Relaxed crystal structures

CdZn4O5 (I4/mmm), relaxed in r2SCAN:
{"group": "I4/mmm", "cell": {"a": 3.007, "c": 27.361}, "sites": [["Cd", "2a", 0, 0, 0], ["Zn", "4e", 0, 0, 0.1338], ["Zn", "4e", 0, 0, 0.2895], ["O", "2b", 0, 0, 0.5], ["O", "4e", 0, 0, 0.2111], ["O", "4e", 0, 0, 0.3677]]}

CdZn4O5 (P21), relaxed in r2SCAN:
{"group": "P2_1", "cell": {"a": 5.726, "b": 5.303, "c": 8.768, "beta": 109.18}, "sites": [["Cd", "2a", 0.265, 0, 0.1993], ["Zn", "2a", 0.4659, 0.0017, 0.6024], ["Zn", "2a", 0.6647, 0.0023, 0.0015], ["Zn", "2a", 0.8675, 0.0021, 0.4062], ["Zn", "2a", 0.0731, 0.0028, 0.7911], ["O", "2a", 0.2586, 0.42, 0.1973], ["O", "2a", 0.4468, 0.3724, 0.5814], ["O", "2a", 0.6657, 0.3731, 0.0192], ["O", "2a", 0.8626, 0.3762, 0.4036], ["O", "2a", 0.0973, 0.375, 0.7963]]}

CdZn4O5 (P3m1), relaxed in r2SCAN:
{"group": "P3m1", "cell": {"a": 3.252, "c": 105.662}, "sites": [["O", "1a", 0, 0, 0], ["Zn", "1b", "1/3", "2/3", 0.0076], ["O", "1b", "1/3", "2/3", 0.0259], ["Zn", "1a", 0, 0, 0.0322], ["O", "1a", 0, 0, 0.0507], ["Zn", "1b", "1/3", "2/3", 0.0569], ["O", "1b", "1/3", "2/3", 0.0754], ["Zn", "1a", 0, 0, 0.0815], ["O", "1a", 0, 0, 0.1001], ["Zn", "1b", "1/3", "2/3", 0.1061], ["O", "1b", "1/3", "2/3", 0.1247], ["Zn", "1a", 0, 0, 0.1307], ["O", "1a", 0, 0, 0.1493], ["Zn", "1b", "1/3", "2/3", 0.1552], ["O", "1b", "1/3", "2/3", 0.1739], ["Zn", "1a", 0, 0, 0.1798], ["O", "1a", 0, 0, 0.1985], ["Zn", "1b", "1/3", "2/3", 0.2044], ["O", "1b", "1/3", "2/3", 0.2231], ["Zn", "1a", 0, 0, 0.229], ["O", "1a", 0, 0, 0.2476], ["Zn", "1b", "1/3", "2/3", 0.2535], ["O", "1b", "1/3", "2/3", 0.2722], ["Zn", "1a", 0, 0, 0.2781], ["O", "1a", 0, 0, 0.2968], ["Zn", "1b", "1/3", "2/3", 0.3027], ["O", "1b", "1/3", "2/3", 0.3214], ["Zn", "1a", 0, 0, 0.3272], ["O", "1a", 0, 0, 0.3459], ["Zn", "1b", "1/3", "2/3", 0.3518], ["O", "1b", "1/3", "2/3", 0.3705], ["Zn", "1a", 0, 0, 0.3764], ["O", "1a", 0, 0, 0.3951], ["Zn", "1b", "1/3", "2/3", 0.4009], ["O", "1b", "1/3", "2/3", 0.4196], ["Zn", "1a", 0, 0, 0.4255], ["O", "1a", 0, 0, 0.4442], ["Zn", "1b", "1/3", "2/3", 0.4501], ["O", "1b", "1/3", "2/3", 0.4688], ["Zn", "1a", 0, 0, 0.4747], ["O", "1a", 0, 0, 0.4933], ["Zn", "1b", "1/3", "2/3", 0.4992], ["O", "1b", "1/3", "2/3", 0.5179], ["Zn", "1a", 0, 0, 0.5238], ["O", "1a", 0, 0, 0.5425], ["Zn", "1b", "1/3", "2/3", 0.5484], ["O", "1b", "1/3", "2/3", 0.567], ["Zn", "1a", 0, 0, 0.5729], ["O", "1a", 0, 0, 0.5916], ["Zn", "1b", "1/3", "2/3", 0.5975], ["O", "1b", "1/3", "2/3", 0.6162], ["Zn", "1a", 0, 0, 0.6221], ["O", "1a", 0, 0, 0.6408], ["Zn", "1b", "1/3", "2/3", 0.6466], ["O", "1b", "1/3", "2/3", 0.6653], ["Zn", "1a", 0, 0, 0.6712], ["O", "1a", 0, 0, 0.6899], ["Zn", "1b", "1/3", "2/3", 0.6958], ["O", "1b", "1/3", "2/3", 0.7145], ["Zn", "1a", 0, 0, 0.7204], ["O", "1a", 0, 0, 0.739], ["Zn", "1b", "1/3", "2/3", 0.745], ["O", "1b", "1/3", "2/3", 0.7637], ["Zn", "1c", "2/3", "1/3", 0.77], ["O", "1c", "2/3", "1/3", 0.7881], ["Cd", "1a", 0, 0, 0.799], ["O", "1b", "1/3", "2/3", 0.813], ["Cd", "1c", "2/3", "1/3", 0.8255], ["O", "1a", 0, 0, 0.8393], ["Cd", "1b", "1/3", "2/3", 0.8519], ["O", "1c", "2/3", "1/3", 0.8657], ["Cd", "1a", 0, 0, 0.8782], ["O", "1b", "1/3", "2/3", 0.8921], ["Cd", "1c", "2/3", "1/3", 0.9046], ["O", "1a", 0, 0, 0.9185], ["Cd", "1b", "1/3", "2/3", 0.9309], ["O", "1c", "2/3", "1/3", 0.9451], ["Cd", "1a", 0, 0, 0.9573], ["O", "1b", "1/3", "2/3", 0.9719], ["Cd", "1c", "2/3", "1/3", 0.9837]]}

CdZn4O5 (Pna21), relaxed in r2SCAN:
{"group": "Pna2_1", "cell": {"a": 5.726, "b": 16.559, "c": 5.304}, "sites": [["Cd", "4a", 0.3334, 0.0999, 0], ["Zn", "4a", 0.3329, 0.3008, 0.0035], ["Zn", "4a", 0.3366, 0.5022, 0.002], ["Zn", "4a", 0.3373, 0.7026, 0.0032], ["Zn", "4a", 0.3241, 0.8957, 0.0031], ["O", "4a", 0.3377, 0.1023, 0.4201], ["O", "4a", 0.3365, 0.2978, 0.3768], ["O", "4a", 0.3429, 0.4901, 0.3719], ["O", "4a", 0.3478, 0.7091, 0.3748], ["O", "4a", 0.3026, 0.9018, 0.3742]]}

CdZn4O5 (Cmc21), relaxed in r2SCAN:
{"group": "Cmc2_1", "cell": {"a": 3.252, "b": 116.218, "c": 5.177}, "sites": [["Zn", "4a", 0, 0.0081, -0.0002], ["O", "4a", 0, 0.0081, 0.3819], ["Zn", "4a", 0, 0.5161, 0.4998], ["O", "4a", 0, 0.5161, 0.8819], ["Zn", "4a", 0, 0.5322, -0.0003], ["O", "4a", 0, 0.5322, 0.3818], ["Zn", "4a", 0, 0.0402, 0.4997], ["O", "4a", 0, 0.0402, 0.8817], ["Zn", "4a", 0, 0.0563, -0.0005], ["O", "4a", 0, 0.0563, 0.3816], ["Zn", "4a", 0, 0.5643, 0.4994], ["O", "4a", 0, 0.5643, 0.8815], ["Zn", "4a", 0, 0.5804, -0.0007], ["O", "4a", 0, 0.5804, 0.3814], ["Zn", "4a", 0, 0.0884, 0.4991], ["O", "4a", 0, 0.0884, 0.8812], ["Zn", "4a", 0, 0.1045, -0.001], ["O", "4a", 0, 0.1046, 0.3811], ["Zn", "4a", 0, 0.6126, 0.4987], ["O", "4a", 0, 0.6125, 0.8808], ["Zn", "4a", 0, 0.6286, -0.0012], ["O", "4a", 0, 0.6287, 0.3808], ["Zn", "4a", 0, 0.1367, 0.4983], ["O", "4a", 0, 0.1366, 0.8804], ["Zn", "4a", 0, 0.1526, -0.0012], ["O", "4a", 0, 0.1529, 0.3808], ["Zn", "4a", 0, 0.661, 0.4979], ["O", "4a", 0, 0.6606, 0.8798], ["Zn", "4a", 0, 0.6765, 0], ["O", "4a", 0, 0.6771, 0.3808], ["Zn", "4a", 0, 0.1855, 0.4943], ["O", "4a", 0, 0.1844, 0.8788], ["Cd", "4a", 0, 0.2022, 0.9896], ["O", "4a", 0, 0.2018, 0.4214], ["Cd", "4a", 0, 0.7148, 0.4802], ["O", "4a", 0, 0.7153, 0.9316], ["Cd", "4a", 0, 0.2294, 0.9825], ["O", "4a", 0, 0.2291, 0.4334], ["Cd", "4a", 0, 0.7428, 0.4807], ["O", "4a", 0, 0.7431, 0.9337]]}

CdZn4O5 (Pmn21), relaxed in r2SCAN:
{"group": "Pmn2_1", "cell": {"a": 3.234, "b": 58.018, "c": 5.187}, "sites": [["Zn", "2a", 0, 0.0081, 0.4981], ["O", "2a", 0, 0.0081, 0.8793], ["Zn", "2a", 0, 0.0403, -0.0019], ["O", "2a", 0, 0.0403, 0.3793], ["Zn", "2a", 0, 0.9435, -0.0019], ["O", "2a", 0, 0.9435, 0.3793], ["Zn", "2a", 0, 0.9112, 0.4981], ["O", "2a", 0, 0.9113, 0.8792], ["Zn", "2a", 0, 0.1049, 0.4981], ["O", "2a", 0, 0.105, 0.8792], ["Zn", "2a", 0, 0.1372, -0.002], ["O", "2a", 0, 0.1371, 0.3792], ["Zn", "2a", 0, 0.8467, -0.0019], ["O", "2a", 0, 0.8466, 0.3792], ["Zn", "2a", 0, 0.8144, 0.4979], ["O", "2a", 0, 0.8145, 0.8791], ["Zn", "2a", 0, 0.2017, 0.498], ["O", "2a", 0, 0.2019, 0.8792], ["Zn", "2a", 0, 0.2341, -0.0022], ["O", "2a", 0, 0.2339, 0.3789], ["Zn", "2a", 0, 0.7499, -0.0022], ["O", "2a", 0, 0.7496, 0.3791], ["Zn", "2a", 0, 0.7173, 0.4974], ["O", "2a", 0, 0.7178, 0.8784], ["Zn", "2a", 0, 0.2984, 0.497], ["O", "2a", 0, 0.299, 0.8786], ["Zn", "2a", 0, 0.3313, -0.0028], ["O", "2a", 0, 0.3304, 0.3771], ["Zn", "2a", 0, 0.653, -0.0065], ["O", "2a", 0, 0.6522, 0.3763], ["Zn", "2a", 0, 0.6205, 0.5], ["O", "2a", 0, 0.6217, 0.8736], ["Cd", "2a", 0, 0.4022, 0.4807], ["O", "2a", 0, 0.4004, 0.9228], ["Cd", "2a", 0, 0.5698, 0.4828], ["O", "2a", 0, 0.5691, 0.9292], ["Cd", "2a", 0, 0.4583, 0.4795], ["O", "2a", 0, 0.4576, 0.9311], ["Cd", "2a", 0, 0.5141, 0.4804], ["O", "2a", 0, 0.5136, 0.9309]]}

CdZn4O5 (Pca21), relaxed in r2SCAN:
{"group": "Pca2_1", "cell": {"a": 5.719, "b": 16.675, "c": 5.269}, "sites": [["Cd", "4a", 0.0696, 0.1536, 0], ["Zn", "4a", 0.0835, 0.9504, 0.0057], ["Zn", "4a", 0.0847, 0.7388, 0.0068], ["Zn", "4a", 0.0848, 0.3583, 0.0075], ["Zn", "4a", 0.0851, 0.5486, 0.0066], ["O", "4a", 0.0513, 0.1555, 0.4241], ["O", "4a", 0.088, 0.5466, 0.3838], ["O", "4a", 0.0888, 0.3559, 0.3842], ["O", "4a", 0.0921, 0.7342, 0.3813], ["O", "4a", 0.0951, 0.9582, 0.3786]]}
